Relaxed surfaces of Cd3Si6As8 (P4332)

Miller indices refer to the conventional cell with roughly a = 11.7 Å. A slab's termination, or an adsorbate's site, needn't be the most stable one. Unless it was free, the lattice is the bulk crystal's, which may come from another functional.

A (111) slab (64 As, 24 Cd and 48 Si atoms), relaxed in r2SCAN+rVV10 with the first 53 atoms held:
136
Lattice="16.5463 0 0 8.2731 14.3295 0 0 0 27.466" pbc="T T F"
Si 10.259 1.42 11.723
Si 4.373 4.735 11.723
Si 10.187 8.174 11.723
As 0 0 11.86
As 12.41 0.374 12.124
As 2.392 3.395 12.124
As 14.563 3.549 12.083
As 10.018 10.56 12.124
As 22.737 10.838 12.083
As 12.338 14.272 12.083
As 8.345 0.182 12.252
As 4.259 7.012 12.252
As 12.216 7.135 12.252
As 16.74 7.178 12.283
As 14.393 10.573 12.283
As 18.506 10.908 12.283
As 6.219 3.449 12.399
As 10.45 3.661 12.399
As 8.151 7.219 12.399
Cd 16.721 4.675 13.029
Cd 12.235 11.84 13.029
Cd 20.683 12.143 13.029
Cd 8.273 4.776 13.315
Si 3.323 1.645 13.521
Si 13.46 2.055 13.521
Si 8.036 10.629 13.521
Cd 16.546 9.553 13.945
Si 5.187 2.721 14.369
Si 11.596 3.131 14.369
Si 8.036 8.477 14.369
Cd 0 0 14.575
Cd 8.448 0.101 14.861
Cd 4.137 6.963 14.861
Cd 12.235 7.266 14.861
As 2.177 1.116 15.491
As 14.492 1.327 15.491
As 8.151 11.887 15.491
As 16.618 4.594 15.638
As 18.506 8.198 15.607
As 14.393 8.533 15.607
As 16.74 11.928 15.607
As 12.216 11.971 15.638
As 20.805 12.094 15.638
As 6.29 1.227 15.807
As 10.665 1.381 15.766
As 4.137 4.403 15.766
As 12.338 4.834 15.807
As 6.191 8.268 15.807
As 10.018 8.546 15.766
As 8.273 4.776 16.03
Si 12.646 0.041 16.167
Si 1.986 3.357 16.167
Si 10.187 10.932 16.167
Si 12.707 7.046 7.708
Si 20.637 7.482 7.708
Si 16.294 14.131 7.708
Cd 0 0 8.128
Cd 8.273 4.776 8.175
Cd 16.712 5.13 8.502
Cd 12.633 11.621 8.502
Cd 20.294 11.908 8.502
As 12.287 2.401 8.632
As 4.209 2.488 8.632
As 8.324 9.44 8.632
As 8.146 2.113 8.674
As 10.643 5.998 8.674
As 6.03 6.218 8.674
As 16.798 2.515 8.912
As 10.325 12.854 8.912
As 22.516 13.29 8.912
As 19.06 6.138 9.037
As 12.332 9.084 9.037
As 18.247 13.438 9.037
As 14.407 6.011 9.112
As 20.683 9.471 9.112
As 16.546 9.553 9.134
As 14.549 13.177 9.112
Si 10.294 1.467 9.407
Si 4.396 4.681 9.407
Si 10.129 8.182 9.407
Si 13.454 0.911 10.005
Si 2.335 2.222 10.005
Si 9.03 11.196 10.005
Si 15.433 7.765 10.362
Si 18.652 9.483 10.362
Si 15.554 11.411 10.362
Cd 6.032 1.381 10.534
Cd 12.334 4.534 10.534
Cd 6.453 8.415 10.534
Si 2.167 0.031 10.752
Si 15.436 1.862 10.752
Si 7.216 12.437 10.752
Si 18.771 7.311 11.137
Si 13.492 8.748 11.137
Si 17.376 12.601 11.137
Si 17.374 6.506 16.744
Si 13.493 10.359 16.744
Si 18.771 11.794 16.744
Si 7.19 2.92 17.173
Si 10.422 4.767 17.173
Si 7.207 6.643 17.173
Cd 4.117 0.32 17.337
Cd 14.21 3.405 17.337
Cd 6.492 10.604 17.337
Si 15.564 7.711 17.525
Si 18.633 9.624 17.525
Si 15.442 11.325 17.525
Si 10.548 2.569 17.894
Si 5.224 3.91 17.894
Si 9.048 7.85 17.894
Si 12.642 0.133 18.483
Si 2.067 3.315 18.483
Si 10.11 10.882 18.483
As 18.295 5.685 18.835
As 14.507 5.976 18.754
As 16.546 9.553 18.77
As 20.664 9.576 18.754
As 12.323 9.973 18.835
As 19.022 13.001 18.835
As 14.468 13.108 18.754
As 8.521 2.489 19.084
As 6.168 5.705 19.084
As 10.13 6.135 19.084
As 16.455 2.636 19.187
As 22.582 12.932 19.187
As 10.602 13.091 19.187
As 12.456 2.316 19.256
As 4.05 2.384 19.256
Cd 20.561 7.049 19.263
Cd 12.37 7.328 19.263
As 8.313 9.63 19.256
Cd 16.708 14.282 19.263
Cd 0 0 19.782
Si 16.277 4.938 19.924
Si 20.677 11.627 19.924
Si 12.684 12.093 19.924

A (110) slab (64 As, 24 Cd and 48 Si atoms), relaxed in r2SCAN+rVV10:
136
Lattice="11.7 0 0 0 16.5463 0 0 0 32.8609" pbc="T T F"
As 9.682 4 7.83
As 10.446 16.207 8.037
As 10.143 12.197 8.138
As 4.315 14.241 8.499
Cd 7.992 16.403 9.022
Si 0.522 12.057 9.051
Si 2.587 12.945 9.072
Si 9.403 5.628 9.342
Si 10.541 14.245 9.302
As 7.489 6.799 9.846
Si 9.709 2.897 9.864
Si 10.986 0.937 9.965
As 1.48 1.709 9.959
As 1.638 6.026 10.072
As 6.626 10.198 10.051
Cd 3.129 16.103 10.095
As 7.488 2.163 10.27
As 2.14 10.759 10.262
Cd 5.409 12.464 10.271
Cd 9.085 11.019 10.353
Cd 6.403 4.552 10.493
As 0.971 14.144 10.493
As 7.167 14.437 10.614
Si 11.098 6.185 10.832
Cd 2.672 8.225 10.848
Si 9.389 14.387 11.31
As 10.622 4.01 11.835
As 10.398 8.213 11.805
Si 1.106 2.924 11.948
Si 2.331 4.903 12.027
Si 8.128 7.579 12.036
As 10.054 0.018 12.065
Si 6.701 9.434 12.224
Si 7.844 1.032 12.3
As 4.554 4.178 12.263
Si 6.462 15.727 12.418
As 10.014 12.464 12.475
As 4.238 16.456 12.484
As 4.617 8.268 12.627
Si 2.064 11.389 12.565
Si 0.552 13.13 12.603
As 4.186 12.481 12.772
Si 5.267 6.085 13.434
Si 3.51 14.581 13.712
Cd 8.963 4.166 13.985
As 7.536 6.354 13.973
As 1.541 2.024 14.07
Cd 0.022 8.056 14.07
As 1.711 5.846 14.192
Cd 11.606 0.004 14.28
As 7.3 2.124 14.289
Cd 4.406 2.024 14.383
As 7.144 10.387 14.387
As 1.568 10.156 14.491
As 1.294 14.335 14.475
Si 3.744 9.33 14.607
Cd 8.51 12.587 14.612
As 7.057 14.829 14.561
Si 5.004 11.286 14.698
Si 0.841 3.883 15.306
Si 3.888 5.991 15.289
Si 7.933 0.281 15.608
Si 4.878 14.644 15.585
As 10.371 4.001 16.181
Cd 7.387 8.229 16.196
As 10.241 8.108 16.275
As 10.117 0.165 16.43
As 4.267 3.972 16.431
As 4.447 7.985 16.375
As 10.297 12.698 16.486
As 4.391 12.575 16.585
As 4.521 0.136 16.68
Cd 1.537 12.454 16.665
Si 2.083 3.856 17.253
Si 10.728 6.038 17.275
Si 6.691 0.253 17.555
Si 9.738 14.692 17.572
Cd 2.66 8.096 18.248
Si 10.854 9.397 18.163
As 1.207 5.854 18.3
Si 9.594 11.353 18.254
As 7.144 6.348 18.386
As 7.418 10.527 18.369
Cd 10.256 2.113 18.478
As 1.294 10.296 18.474
As 1.45 2.013 18.572
Cd 5.756 4.132 18.581
As 7.561 14.836 18.669
As 7.391 2.113 18.791
Cd 5.872 12.627 18.791
As 1.686 14.329 18.888
Cd 3.113 16.517 18.876
Si 9.36 6.102 19.149
Si 11.117 14.597 19.427
As 10.036 8.202 20.089
As 10.467 12.415 20.234
Si 6.402 7.553 20.257
Si 7.914 9.293 20.296
As 10.088 4.227 20.377
Si 0.612 4.956 20.443
As 4.164 8.219 20.385
Si 1.994 3.104 20.561
Si 0.851 11.249 20.637
As 10.404 16.505 20.598
As 4.204 4.119 20.796
Si 2.278 13.104 20.825
Si 8.181 15.78 20.834
Si 6.956 1.213 20.913
As 4.772 0.127 21.025
As 4.548 12.47 21.056
Si 3.539 6.296 21.551
Cd 8.522 12.458 22.013
Si 5.248 14.498 22.029
As 1.317 6.246 22.247
As 6.821 6.539 22.368
Cd 0.553 16.13 22.368
Cd 3.235 9.663 22.508
As 1.638 1.973 22.591
Cd 11.259 8.219 22.59
As 7.99 9.924 22.599
Cd 8.979 4.58 22.766
As 0.776 10.485 22.81
As 7.488 14.656 22.789
As 7.33 2.428 22.902
Si 5.136 3.199 22.896
Si 3.859 1.239 22.997
As 1.639 13.884 23.015
Si 3.553 15.055 23.519
Si 4.691 6.437 23.559
Cd 2.143 4.28 23.839
Si 8.437 7.738 23.789
Si 6.372 8.626 23.81
As 10.165 6.442 24.362
As 4.293 8.486 24.723
As 4.596 4.476 24.824
As 3.832 0.137 25.031

A (100) slab (32 As, 12 Cd and 24 Si atoms), relaxed in r2SCAN+rVV10 with the first 30 atoms held:
68
Lattice="11.7 0 0 0 11.7 0 0 0 25.8325" pbc="T T F"
Si 6.796 5.239 10.82
Si 5.021 8.164 10.937
As 7.541 1.691 11.225
As 4.361 10.384 11.326
As 10.264 10.365 11.307
As 10.384 4.26 11.428
As 7.185 7.459 11.48
Cd 1.462 10.237 11.454
As 1.609 1.436 11.581
As 1.59 7.339 11.6
As 4.616 4.616 11.683
Si 11.089 2.096 11.97
Si 8.164 3.871 12.087
Si 3.754 6.796 12.305
Cd 5.974 0.124 12.792
Cd 0.124 5.726 13.04
Si 9.604 10.754 13.527
Si 2.314 1.979 13.745
Si 5.239 3.754 13.862
As 10.466 1.234 14.15
As 7.44 10.211 14.232
As 7.459 4.414 14.251
As 4.534 1.59 14.405
Cd 7.312 7.312 14.379
As 1.335 10.091 14.353
As 4.414 7.185 14.525
As 10.211 7.166 14.506
As 1.691 4.159 14.608
Si 10.871 9.386 14.895
Si 0.946 0.611 15.012
Cd 4.416 4.782 7.97
As 10.115 7.051 8.053
Si 8.112 0.806 8.318
As 10.329 1.462 8.329
As 1.815 4.573 8.315
As 7.177 10.43 8.252
As 1.047 10.253 8.383
As 4.506 1.613 8.516
As 6.995 4.632 8.528
Si 0.389 8.016 8.482
Si 3.261 9.753 8.628
Cd 10.491 4.379 8.702
As 4.146 7.593 8.767
Si 6.604 2.37 9.087
Si 5.048 11.142 9.116
Si 2.021 6.64 9.365
Cd 8.803 8.688 9.75
Cd 2.959 3.076 10.145
Si 9.767 0.835 10.552
Si 3.917 5.015 15.281
Cd 8.809 2.774 15.687
Cd 2.953 8.862 16.082
Si 7.871 10.91 16.467
Si 0.754 3.48 16.745
Si 10.898 6.408 16.716
Cd 4.641 1.471 17.13
As 9.996 9.957 17.066
Si 9.111 7.797 17.204
As 1.145 1.218 17.305
As 10.356 4.237 17.316
As 6.897 7.297 17.449
Si 6.239 9.534 17.351
As 7.665 1.277 17.517
As 4.479 4.388 17.503
Si 2.262 5.044 17.514
As 1.327 7.12 17.581
As 4.265 10.499 17.779
Cd 10.266 1.068 17.862

A (210) slab (64 As, 24 Cd and 48 Si atoms), relaxed in r2SCAN+rVV10 with the first 60 atoms held:
136
Lattice="11.7 0 0 0 26.162 0 0 0 27.5018" pbc="T T F"
As 4.159 1.86 11.388
Si 0.611 2.708 11.416
Si 9.721 12.905 11.441
Si 0.829 19.049 11.396
Cd 0.124 23.38 11.679
Cd 5.974 10.631 11.79
Si 3.871 21.106 12.028
Si 6.461 5.141 12.053
As 10.008 5.989 12.082
Si 6.679 14.962 12.073
As 10.365 18.878 12.269
Si 3.754 24.515 12.308
As 1.609 12.301 12.422
As 4.26 18.824 12.431
As 4.241 5.784 12.469
As 7.541 12.734 12.491
As 1.59 25.388 12.478
As 7.185 25.55 12.532
Si 7.829 6.931 12.575
Si 5.021 0.189 12.919
Si 3.536 3.606 12.952
Cd 8.651 1.474 13.098
Si 0.946 8.863 13.219
Si 11.089 12.248 13.187
Cd 3.049 14.334 13.209
Si 2.096 18.437 13.232
As 10.466 9.913 13.39
As 1.316 3.19 13.595
As 4.414 22.704 13.649
As 10.211 22.712 13.623
Cd 10.237 16.351 13.697
Cd 7.312 22.892 13.697
As 7.084 3.577 13.799
As 4.534 9.844 13.823
Si 2.314 10.609 13.876
As 1.436 16.277 13.876
As 7.339 16.303 13.885
Si 10.754 20.462 13.96
Cd 11.576 5.288 14.185
Cd 5.726 18.258 14.517
Si 4.904 3.084 14.742
As 1.489 7.243 14.817
As 7.286 7.269 14.826
Si 8.164 12.937 14.826
As 10.384 13.702 14.88
As 1.234 19.968 14.903
Cd 1.462 0.654 15.005
Cd 4.387 7.195 15.005
As 4.361 0.834 15.079
As 10.264 0.842 15.053
As 7.166 20.356 15.107
As 4.616 13.633 15.312
Si 7.946 5.109 15.47
Cd 8.899 9.212 15.493
Si 5.239 11.298 15.515
Si 6.796 14.683 15.483
Cd 2.801 22.072 15.604
Si 9.386 19.94 15.751
Si 10.871 23.357 15.783
Si 1.979 16.614 16.127
As 1.605 22.532 7.196
Si 1.203 18.996 7.694
As 10.644 19.872 8.077
As 10.751 7.246 8.239
As 4.75 20.478 8.333
Si 11.388 21.969 8.332
As 7.576 0.246 8.451
As 1.308 0.716 8.568
Si 2.454 20.797 8.566
Cd 2.367 24.562 8.587
Cd 10.297 0.385 9.021
As 7.137 17.531 9.096
Si 11.046 5.272 9.26
As 10.334 23.744 9.412
As 1.29 4.099 9.577
As 9.761 11.432 9.667
As 1.902 17.785 9.651
Cd 6.436 2.148 9.759
As 7.061 4.664 9.846
Cd 0.38 15.861 9.911
Cd 8.901 19.318 10.047
Si 8.235 23.152 10.119
As 4.657 24.093 10.089
Si 5.183 21.72 10.206
Si 6.906 25.062 10.187
Cd 4.686 17.208 10.296
Si 7.955 15.965 10.43
Si 9.299 4.343 10.48
Si 10.884 7.783 10.506
Si 1.91 0.89 10.803
Cd 2.279 6.182 10.787
As 1.349 8.561 10.936
As 7.437 8.61 10.929
As 1.715 21.226 10.928
As 10.065 2.206 11.07
Si 9.546 9.625 11.13
As 4.61 14.678 11.123
As 10.029 15.194 11.134
As 7.375 21.31 11.073
As 10.144 17.754 16.24
As 7.339 24.368 16.157
Si 9.298 2.577 16.297
As 10.087 4.754 16.311
As 1.762 10.629 16.253
As 7.471 11.22 16.251
As 1.276 24.225 16.252
Si 9.528 25.146 16.283
Cd 0.413 12.787 16.518
As 4.161 4.498 16.566
As 4.156 17.541 16.63
Si 0.652 18.453 16.698
Cd 6.238 0.499 16.783
Si 6.369 4.017 16.767
Si 0.839 8.416 16.784
Si 7.912 22.374 17.13
Si 3.897 10.588 17.299
As 10.112 21.651 17.336
As 10.378 8.102 17.409
Si 6.349 20.729 17.386
Si 2.69 7.149 17.595
Si 3.742 13.976 17.556
As 4.611 8.387 17.704
As 1.566 14.867 17.669
As 7.231 15.155 17.775
As 4.202 21.517 17.783
As 7.602 2.348 17.923
Cd 8.354 17.515 18.054
Si 5.026 15.825 18.178
Si 3.464 19.364 18.16
Cd 6.532 12.588 18.318
As 1.228 19.182 18.87
As 4.053 12.184 19.064
As 7.1 19.43 19.267
Cd 2.142 16.769 19.526
Si 5.089 18.35 19.458
As 4.642 16.329 20.468
